Relaxed crystal structures

TiWB4 (P6/mmm), relaxed in PBE:
{"group": "P6/mmm", "cell": {"a": 3.051, "c": 6.442}, "sites": [["Ti", "1a", 0, 0, 0], ["W", "1b", 0, 0, 0.5], ["B", "4h", "1/3", "2/3", 0.2446]]}

HfTa2B6 (P6/mmm), relaxed in PBE:
{"group": "P6/mmm", "cell": {"a": 3.12, "c": 10.083}, "sites": [["Hf", "1a", 0, 0, 0], ["Ta", "2e", 0, 0, 0.3385], ["B", "4h", "1/3", "2/3", 0.1722], ["B", "2d", "1/3", "2/3", 0.5]]}

Ta5W2B12 (Immm), relaxed in PBE:
{"group": "Immm", "cell": {"a": 3.102, "b": 3.282, "c": 35.398}, "sites": [["Ta", "2a", 0, 0, 0], ["Ta", "4j", 0.5, 0, 0.0759], ["Ta", "4i", 0, 0, 0.1526], ["W", "4j", 0.5, 0, 0.2241], ["B", "4i", 0.5, 0.5, 0.0254], ["B", "4j", 0, 0.5, 0.0509], ["B", "4j", 0, 0.5, 0.1019], ["B", "4i", 0.5, 0.5, 0.1272], ["B", "4i", 0.5, 0.5, 0.1783], ["B", "4j", 0, 0.5, 0.2062]]}

Ta2WB5 (Amm2), relaxed in PBE:
{"group": "Amm2", "cell": {"a": 3.162, "b": 9.24, "c": 5.389}, "sites": [["W", "2a", 0, 0, 0.325], ["Ta", "4d", 0, 0.1622, 0.842], ["B", "2b", 0.5, 0, 0.6571], ["B", "4e", 0.5, 0.1672, 0.1734], ["B", "4e", 0.5, 0.3323, 0.0028]]}

Ta2WB5 (Cmcm), relaxed in PBE:
{"group": "Cmcm", "cell": {"a": 3.277, "b": 30.006, "c": 3.103}, "sites": [["Ta", "4c", 0, 0.0444, 0.25], ["Ta", "4c", 0, 0.865, 0.25], ["W", "4c", 0, 0.2194, 0.25], ["B", "4c", 0, 0.4849, 0.25], ["B", "4c", 0, 0.4246, 0.25], ["B", "4c", 0, 0.6051, 0.25], ["B", "4c", 0, 0.6655, 0.25], ["B", "4c", 0, 0.3016, 0.25]]}
